Relaxed structures: R-3m Bi3Se4(0001) on Pnma NiSi(111)

7 cells of Bi3Se4(0001) on 3 of NiSi(111), with [10-10] along [10-1]; the film is strained by +3.5% and −3.0% in the plane and +0.0% along its normal. The learned potential PET-MAD placed the film on the substrate, for up to three pairs of terminations. DFT then relaxed up to 6 Å on each side of the interface, with the rest of the substrate held and the rest of the film rigid, and the same atoms of each slab alone.

The strained slab of R-3m Bi3Se4(0001) alone (21 Bi and 28 Se atoms), relaxed in r2SCAN+rVV10:
49
Lattice="4.2806 6.2264 0 -14.0121 6.2264 0 0 0 23.04" pbc="T T F"
Se -1.086 0.845 6.569
Se -4.478 3.514 6.569
Se -0.642 5.293 6.569
Se -7.87 6.183 6.569
Se -4.034 7.961 6.569
Se -11.262 8.851 6.569
Se -7.425 10.629 6.569
Bi -2.021 3.205 7.93
Bi 1.815 4.983 7.93
Bi -5.413 5.873 7.929
Bi -12.641 6.762 7.929
Bi -1.577 7.652 7.929
Bi -8.805 8.541 7.929
Bi -4.968 10.32 7.929
Se 0.446 2.872 9.911
Se -6.782 3.761 9.91
Se -2.946 5.541 9.911
Se -10.174 6.43 9.911
Se 0.89 7.319 9.91
Se -6.338 8.209 9.91
Se -9.73 10.877 9.91
Bi -0.919 0.773 11.518
Bi -4.311 3.442 11.518
Bi -0.475 5.221 11.518
Bi -7.703 6.11 11.518
Bi -3.867 7.889 11.518
Bi -11.095 8.779 11.518
Bi -7.259 10.558 11.518
Se -1.838 3.122 13.145
Se 1.998 4.901 13.145
Se -5.23 5.79 13.145
Se -12.458 6.68 13.145
Se -1.393 7.569 13.145
Se -8.622 8.459 13.145
Se -4.785 10.238 13.145
Bi 0.653 2.785 15.123
Bi -6.575 3.675 15.123
Bi -2.739 5.454 15.123
Bi -9.967 6.343 15.123
Bi 1.098 7.233 15.123
Bi -6.131 8.122 15.123
Bi -9.523 10.791 15.123
Se -0.746 0.706 16.511
Se -4.138 3.374 16.511
Se -0.302 5.153 16.511
Se -7.53 6.043 16.511
Se -3.694 7.822 16.511
Se -10.922 8.711 16.511
Se -7.086 10.49 16.511

The interface (21 Bi, 60 Ni, 28 Se and 60 Si atoms), relaxed in r2SCAN+rVV10:
169
Lattice="4.2806 6.2264 0 -14.0121 6.2264 0 0 0 38.4" pbc="T T F"
Ni -11.272 7.168 7.387
Ni -5.175 7.168 7.387
Ni 0.923 7.168 7.387
Si -1.191 1.406 7.676
Si -9.106 7.633 7.676
Si -3.008 7.633 7.676
Si -11.307 5.046 7.863
Si -5.209 5.046 7.863
Si 0.888 5.046 7.863
Si -8.976 4.424 8.005
Si -2.879 4.424 8.005
Ni -13.497 6.068 7.996
Ni -7.399 6.068 7.996
Ni -1.302 6.068 7.996
Si -10.793 10.65 8.005
Si 1.106 2.139 8.333
Ni -6.794 3.553 8.258
Ni -0.696 3.553 8.258
Si -6.808 8.365 8.333
Si -0.711 8.365 8.333
Ni -8.611 9.779 8.258
Ni -2.784 2.45 9.194
Ni -10.699 8.677 9.194
Ni -4.601 8.677 9.194
Ni -9.773 6.186 9.404
Ni -3.675 6.186 9.404
Ni 2.422 6.186 9.404
Si -13.656 6.534 10.155
Si -7.558 6.534 10.155
Si -1.461 6.534 10.155
Ni -5.838 5 10.301
Ni 0.259 5 10.301
Ni -7.655 11.226 10.301
Si -7.236 3.247 10.513
Si -1.139 3.247 10.513
Si -3.595 4.207 10.517
Si 2.502 4.207 10.517
Si -9.053 9.473 10.513
Si -5.412 10.433 10.517
Ni -5.005 2.459 10.685
Ni 1.093 2.459 10.685
Ni -6.822 8.685 10.685
Si -11.21 7.145 10.875
Si -5.112 7.145 10.875
Si 0.985 7.145 10.875
Ni -1.063 1.245 11.629
Ni -8.978 7.471 11.629
Ni -2.88 7.471 11.629
Ni -8.003 4.991 11.892
Ni -1.905 4.991 11.892
Ni -9.82 11.217 11.892
Si -11.86 5.287 12.6
Si -5.763 5.287 12.6
Si 0.335 5.287 12.6
Ni -4.054 3.76 12.811
Ni 2.044 3.76 12.811
Ni -5.871 9.986 12.811
Si 0.635 1.997 12.954
Si -1.805 3 13.013
Si -7.279 8.223 12.954
Si -1.182 8.223 12.954
Si -9.72 9.226 13.013
Si -3.622 9.226 13.013
Ni -11.129 7.463 13.156
Ni -5.031 7.463 13.156
Ni 1.067 7.463 13.156
Si -9.42 5.936 13.368
Si -3.322 5.936 13.368
Si 2.776 5.936 13.368
Ni -13.263 6.243 14.108
Ni -7.159 6.235 14.109
Ni -1.069 6.238 14.104
Ni -0.1 3.758 14.332
Ni -8.025 9.994 14.345
Ni -6.188 3.77 14.354
Si 2.166 4.038 15.101
Si -3.961 4.073 15.13
Si -5.788 10.29 15.113
Ni -4.082 8.759 15.248
Ni -2.25 2.519 15.28
Ni -10.143 8.733 15.346
Si 0.623 6.99 15.448
Si 0.022 1.783 15.495
Si -11.557 6.944 15.492
Si -5.469 6.993 15.482
Si -7.879 8.002 15.465
Si -1.811 8.015 15.514
Ni -9.309 6.224 15.648
Ni 2.88 6.239 15.627
Ni -3.219 6.271 15.624
Si -1.53 4.684 15.845
Si -7.591 4.691 15.853
Si -9.413 10.938 15.871
Ni 0.726 4.979 16.55
Ni -5.316 5.068 16.743
Ni -7.161 11.169 16.686
Ni -4.393 2.51 16.849
Ni -12.277 8.741 16.887
Ni -6.204 8.733 16.901
Si -4.01 9.032 17.541
Si -2.174 2.771 17.613
Ni -0.385 1.345 17.716
Ni -8.358 7.608 17.668
Si -10.118 9.085 17.662
Ni -2.21 7.572 17.848
Si -3.546 5.817 17.902
Si 2.353 5.959 17.943
Si -9.877 6.06 18.014
Si -12.199 6.739 18.049
Si 0.052 6.743 17.99
Ni -1.405 5.001 18.089
Ni -7.622 5.062 18.07
Si -6.196 6.822 18.119
Ni -9.416 11.288 18.128
Si -5.892 3.472 18.334
Si 0.235 3.466 18.317
Si -7.762 9.645 18.39
Ni -3.686 3.846 18.907
Ni -5.499 10.192 18.879
Ni 2.395 3.959 19.027
Se -5.174 6.569 20.273
Se -8.074 4.574 20.357
Bi -1.748 4.829 20.649
Bi -2.551 7.867 20.574
Se -7.082 9.997 20.654
Bi -9.68 11.236 20.733
Se 1.287 5.147 20.82
Se -10.759 8.389 20.772
Se -0.551 1.741 20.863
Se -4.298 3.173 21.088
Bi -9.127 6.393 22.175
Bi -6.38 7.846 22.359
Bi -2.77 1.377 22.477
Bi 1.305 2.905 22.57
Se -1.471 3.32 24.409
Se -8.684 4.295 24.43
Se 2.409 5.159 24.503
Se -4.863 6.056 24.472
Se -12.057 6.885 24.469
Se -0.992 7.785 24.496
Se -8.3 8.811 24.518
Bi -0.508 0.99 26.025
Bi -3.9 3.658 26.025
Bi -0.064 5.437 26.025
Bi -7.292 6.327 26.025
Bi -3.456 8.106 26.025
Bi -10.684 8.995 26.025
Bi -6.848 10.774 26.025
Se 0.855 3.088 27.653
Se -6.374 3.978 27.653
Se -2.537 5.757 27.653
Se -9.766 6.646 27.653
Se 1.299 7.536 27.653
Se -5.929 8.425 27.653
Se -9.321 11.094 27.653
Bi -1.636 3.425 29.631
Bi -8.865 4.315 29.631
Bi 2.2 5.204 29.631
Bi -5.028 6.094 29.631
Bi -12.257 6.983 29.631
Bi -1.192 7.872 29.631
Bi -8.42 8.762 29.631
Se -0.681 1.057 31.019
Se -4.073 3.726 31.019
Se -0.237 5.505 31.019
Se -7.465 6.394 31.019
Se -3.629 8.173 31.019
Se -10.857 9.062 31.019
Se -7.021 10.841 31.019

The interface (21 Bi, 60 Ni, 28 Se and 60 Si atoms), relaxed in r2SCAN+rVV10:
169
Lattice="4.2806 6.2264 0 -14.0121 6.2264 0 0 0 38.4" pbc="T T F"
Ni -4.497 3.507 7.241
Ni 1.601 3.507 7.241
Ni -6.314 9.733 7.241
Ni -11.343 7.321 7.637
Ni -5.246 7.321 7.637
Ni 0.852 7.321 7.637
Si -1.274 1.474 8.001
Si -9.189 7.7 8.001
Si -3.091 7.7 8.001
Si -11.433 5.252 8.301
Si -5.335 5.252 8.301
Si 0.762 5.252 8.301
Si -8.956 4.412 8.355
Si -2.858 4.412 8.355
Ni -13.59 6.112 8.369
Ni -7.493 6.112 8.369
Ni -1.395 6.112 8.369
Si -10.773 10.638 8.355
Ni -6.799 3.598 8.657
Ni -0.702 3.598 8.657
Ni -8.616 9.825 8.657
Si 1.026 2.068 8.793
Si -6.889 8.295 8.793
Si -0.791 8.295 8.793
Ni -2.786 2.448 9.594
Ni -10.7 8.675 9.594
Ni -4.603 8.675 9.594
Ni -9.802 6.184 9.722
Ni -3.705 6.184 9.722
Ni 2.393 6.184 9.722
Si -13.675 6.51 10.559
Si -7.578 6.51 10.559
Si -1.48 6.51 10.559
Ni -5.837 5.004 10.697
Ni 0.26 5.004 10.697
Ni -7.654 11.231 10.697
Si -7.235 3.248 10.894
Si -1.138 3.248 10.894
Si -3.593 4.221 10.887
Si 2.504 4.22 10.887
Si -9.052 9.474 10.894
Si -5.41 10.447 10.887
Ni -5.003 2.46 11.067
Ni 1.095 2.46 11.067
Ni -6.82 8.687 11.067
Si -11.204 7.143 11.257
Si -5.106 7.142 11.257
Si 0.991 7.143 11.257
Ni -1.069 1.246 12.012
Ni -8.983 7.473 12.012
Ni -2.886 7.473 12.012
Ni -8.005 4.987 12.281
Ni -1.907 4.987 12.281
Ni -9.822 11.213 12.281
Si -11.86 5.287 12.986
Si -5.763 5.287 12.986
Si 0.335 5.287 12.986
Ni -4.054 3.76 13.197
Ni 2.044 3.76 13.197
Ni -5.871 9.986 13.197
Si 0.635 1.997 13.341
Si -7.279 8.223 13.341
Si -1.182 8.223 13.341
Si -1.805 3 13.4
Si -9.72 9.226 13.4
Si -3.622 9.226 13.4
Ni -11.129 7.463 13.543
Ni -5.031 7.463 13.543
Ni 1.067 7.463 13.543
Si -9.435 5.921 13.711
Si -3.334 5.917 13.748
Si 2.762 5.92 13.742
Ni -13.273 6.225 14.465
Ni -7.162 6.232 14.466
Ni -1.076 6.232 14.489
Ni -0.119 3.775 14.725
Ni -8.018 10.009 14.745
Ni -6.196 3.764 14.775
Si -3.952 4.029 15.515
Si 2.129 4.048 15.498
Si -5.766 10.317 15.5
Ni -10.164 8.742 15.671
Ni -4.041 8.763 15.718
Si 0.036 1.772 15.819
Ni -2.22 2.534 15.752
Si -5.461 6.978 15.849
Si -7.912 7.999 15.808
Ni -9.342 6.271 15.929
Si -11.585 6.959 15.851
Si 0.621 6.969 15.873
Si -1.795 7.989 15.909
Ni -3.238 6.233 15.993
Ni 2.859 6.245 15.982
Si -9.459 10.922 16.236
Si -1.484 4.713 16.316
Si -7.607 4.765 16.258
Ni 0.745 4.944 17.054
Ni -5.334 4.971 17.105
Ni -7.178 11.249 17.109
Ni -12.258 8.697 17.218
Ni -6.254 8.8 17.17
Ni -4.365 2.502 17.317
Ni -0.41 1.341 17.988
Ni -8.368 7.6 18.011
Si -10.154 9.103 18.019
Si -4.13 9.257 17.994
Si -2.183 2.807 18.117
Ni -2.345 7.553 18.097
Si -3.417 5.44 18.167
Si -9.678 5.822 18.207
Si 2.439 5.882 18.299
Si -6.19 6.827 18.264
Si 0.089 6.761 18.41
Si -12.231 6.774 18.493
Ni -9.47 11.285 18.466
Ni -7.549 5.064 18.572
Si 0.31 3.34 18.728
Ni -1.31 4.982 18.661
Si -7.785 9.67 18.709
Si -5.902 3.403 18.786
Se -4.283 7.304 19.67
Se -8.32 5.468 20.826
Se 1.409 3.35 20.867
Se -7.061 9.855 20.915
Se -1.99 1.154 21.094
Se -5.307 3.359 21.123
Se -1.526 5.246 21.088
Bi -11.383 7.109 21.073
Bi -9.522 11.43 21.122
Bi -4.439 6.591 22.362
Bi -7.334 7.524 22.448
Bi -0.028 7.145 22.53
Bi -3.434 9.61 22.65
Bi -0.71 3.031 22.664
Se 0.838 5.014 24.613
Se -3.005 3.091 24.678
Se -6.33 5.716 24.743
Se -13.603 6.777 24.693
Se -5.881 10.177 24.68
Se -2.436 7.56 24.77
Se -9.764 8.469 24.769
Bi -5.406 3.404 26.268
Bi -1.569 5.183 26.268
Bi -8.798 6.072 26.268
Bi 2.267 6.962 26.268
Bi -4.961 7.851 26.268
Bi -12.19 8.741 26.268
Bi -8.353 10.52 26.268
Se -0.651 2.834 27.895
Se -7.879 3.723 27.895
Se -4.043 5.502 27.895
Se -11.271 6.392 27.895
Se -0.207 7.281 27.895
Se -7.435 8.171 27.895
Se -10.827 10.839 27.895
Bi 0.25 0.502 29.873
Bi -3.142 3.171 29.873
Bi 0.694 4.949 29.873
Bi -6.534 5.839 29.873
Bi -2.698 7.618 29.873
Bi -9.926 8.507 29.873
Bi -6.09 10.286 29.873
Se 1.65 2.582 31.261
Se -5.579 3.471 31.261
Se -1.742 5.25 31.261
Se -8.971 6.139 31.261
Se 2.094 7.029 31.261
Se -5.134 7.918 31.261
Se -8.526 10.587 31.261
